Relaxed structures: Pm-3m YZn(110) on Fm-3m ScSb(100)

6 cells of YZn(110) on 6 of ScSb(100), with [1-12] along [011]; the film is strained by +1.2% and −4.6% in the plane and +1.3% along its normal. The learned potential PET-MAD placed the film on the substrate, for up to three pairs of terminations. DFT then relaxed up to 6 Å on each side of the interface, with the rest of the substrate held and the rest of the film rigid, and the same atoms of each slab alone.

The interface (24 Sb, 24 Sc, 30 Y and 30 Zn atoms), relaxed in r2SCAN+rVV10:
108
Lattice="8.3039 0 0 0 12.4558 0 0 0 35.84" pbc="T T F"
Sb 0 0.005 7.034
Sb 4.152 0.005 7.034
Sb 0 4.157 7.034
Sb 4.152 4.157 7.034
Sb 0 8.309 7.034
Sb 4.152 8.309 7.034
Sc 2.073 2.085 7.332
Sc 6.225 2.085 7.332
Sc 2.073 6.237 7.332
Sc 6.225 6.237 7.332
Sc 2.073 10.389 7.332
Sc 6.225 10.389 7.332
Sc 0.001 0.003 10.069
Sc 4.153 0.003 10.069
Sc 0.001 4.155 10.069
Sc 4.153 4.155 10.069
Sc 0.001 8.307 10.069
Sc 4.153 8.307 10.069
Sb 2.076 2.079 10.16
Sb 6.228 2.079 10.16
Sb 2.076 6.231 10.16
Sb 6.228 6.231 10.16
Sb 2.076 10.383 10.16
Sb 6.228 10.383 10.16
Sb 0.021 0 13.03
Sc 6.226 2.078 12.99
Sb 4.13 4.158 13.03
Sb 8.297 4.165 12.956
Sb 0.005 8.298 13.009
Sb 4.145 8.315 13.01
Sb 4.157 12.446 12.959
Sc 2.076 2.079 13.11
Sc 2.065 6.228 13.094
Sc 6.192 6.241 13.099
Sc 2.085 10.385 13.093
Sc 6.263 10.372 13.098
Sc 4.329 0.012 15.732
Sc 8.125 4.139 15.726
Sb 6.224 2.079 15.82
Sc 0.072 8.289 15.846
Sc 4.078 8.323 15.847
Sc 0.03 0.069 15.908
Sc 4.119 4.093 15.908
Sb 1.971 6.122 16.182
Sb 6.106 6.28 16.177
Sb 6.352 10.33 16.171
Sb 2.176 10.491 16.184
Sb 2.075 2.081 16.331
Zn 6.439 5.08 18.65
Zn 0.764 7.354 18.638
Zn 3.39 9.284 18.64
Zn 5.97 11.506 18.642
Y 3.198 0.045 18.744
Y 0.937 4.131 18.738
Y 6.226 8.304 18.67
Zn 0.568 1.028 18.785
Y 6.217 2.065 18.766
Zn 3.575 3.152 18.79
Y 3.671 6.292 18.758
Y 0.464 10.341 18.753
Y 4.85 4.18 21.227
Y 7.626 6.219 21.181
Y 2.069 8.313 21.227
Y 4.817 10.405 21.181
Y 7.594 12.443 21.226
Zn 4.832 1.064 21.262
Y 2.068 2.086 21.308
Zn 7.609 3.101 21.253
Zn 2.119 5.215 21.252
Zn 4.852 7.336 21.299
Zn 7.591 9.286 21.296
Zn 2.018 11.406 21.252
Y 3.451 0.007 23.751
Zn 0.683 1.045 23.751
Y 6.219 2.083 23.751
Zn 3.451 3.121 23.751
Y 0.683 4.159 23.751
Zn 6.219 5.197 23.751
Y 3.451 6.235 23.751
Zn 0.683 7.273 23.751
Y 6.219 8.311 23.751
Zn 3.451 9.349 23.751
Y 0.683 10.387 23.751
Zn 6.219 11.425 23.751
Y 7.606 0.005 26.266
Zn 4.84 1.045 26.331
Y 2.07 2.081 26.266
Zn 7.608 3.121 26.331
Y 4.838 4.157 26.266
Zn 2.072 5.197 26.331
Y 7.606 6.233 26.266
Zn 4.84 7.273 26.331
Y 2.07 8.309 26.266
Zn 7.608 9.349 26.331
Y 4.838 10.385 26.266
Zn 2.072 11.425 26.331
Zn 0.687 1.034 28.739
Zn 3.455 3.11 28.739
Zn 6.223 5.186 28.739
Zn 0.687 7.262 28.739
Zn 3.455 9.338 28.739
Zn 6.223 11.414 28.739
Y 6.222 2.073 28.811
Y 0.686 4.149 28.811
Y 3.454 6.225 28.811
Y 6.222 8.301 28.811
Y 0.686 10.377 28.811
Y 3.454 12.453 28.811

The strained slab of Pm-3m YZn(110) alone (30 Y and 30 Zn atoms), relaxed in r2SCAN+rVV10:
60
Lattice="8.3039 0 0 0 12.4558 0 0 0 24" pbc="T T F"
Y 3.463 0.011 6.962
Y 6.23 2.091 6.962
Y 0.696 4.159 6.964
Y 3.463 6.238 6.961
Y 6.23 8.319 6.963
Y 0.695 10.387 6.963
Zn 0.69 1.042 7.068
Zn 3.462 3.122 7.067
Zn 6.235 5.206 7.067
Zn 0.691 7.27 7.068
Zn 3.461 9.35 7.066
Zn 6.235 11.435 7.066
Zn 4.844 1.056 9.425
Zn 7.61 3.127 9.429
Zn 2.075 5.205 9.426
Zn 4.843 7.282 9.426
Zn 7.611 9.356 9.429
Zn 2.074 11.432 9.426
Y 7.61 0.013 9.511
Y 2.075 2.088 9.509
Y 4.842 4.167 9.507
Y 7.61 6.241 9.51
Y 2.074 8.316 9.508
Y 4.842 10.395 9.507
Y 3.458 0.015 12.007
Zn 0.69 1.053 12.007
Y 6.226 2.091 12.007
Zn 3.458 3.129 12.007
Y 0.69 4.167 12.007
Zn 6.226 5.205 12.007
Y 3.458 6.243 12.007
Zn 0.69 7.281 12.007
Y 6.226 8.319 12.007
Zn 3.458 9.357 12.007
Y 0.69 10.395 12.007
Zn 6.226 11.433 12.007
Y 7.614 0.013 14.522
Y 2.078 2.089 14.522
Y 4.846 4.165 14.522
Y 7.614 6.241 14.522
Y 2.078 8.317 14.522
Y 4.846 10.393 14.522
Zn 4.847 1.053 14.587
Zn 7.615 3.129 14.587
Zn 2.079 5.205 14.587
Zn 4.847 7.281 14.587
Zn 7.615 9.357 14.587
Zn 2.079 11.432 14.587
Zn 0.695 1.042 16.995
Zn 3.462 3.118 16.995
Zn 6.23 5.194 16.995
Zn 0.695 7.27 16.995
Zn 3.462 9.346 16.995
Zn 6.23 11.422 16.995
Y 3.461 0.005 17.067
Y 6.229 2.08 17.067
Y 0.693 4.157 17.067
Y 3.461 6.232 17.067
Y 6.229 8.309 17.067
Y 0.693 10.384 17.067
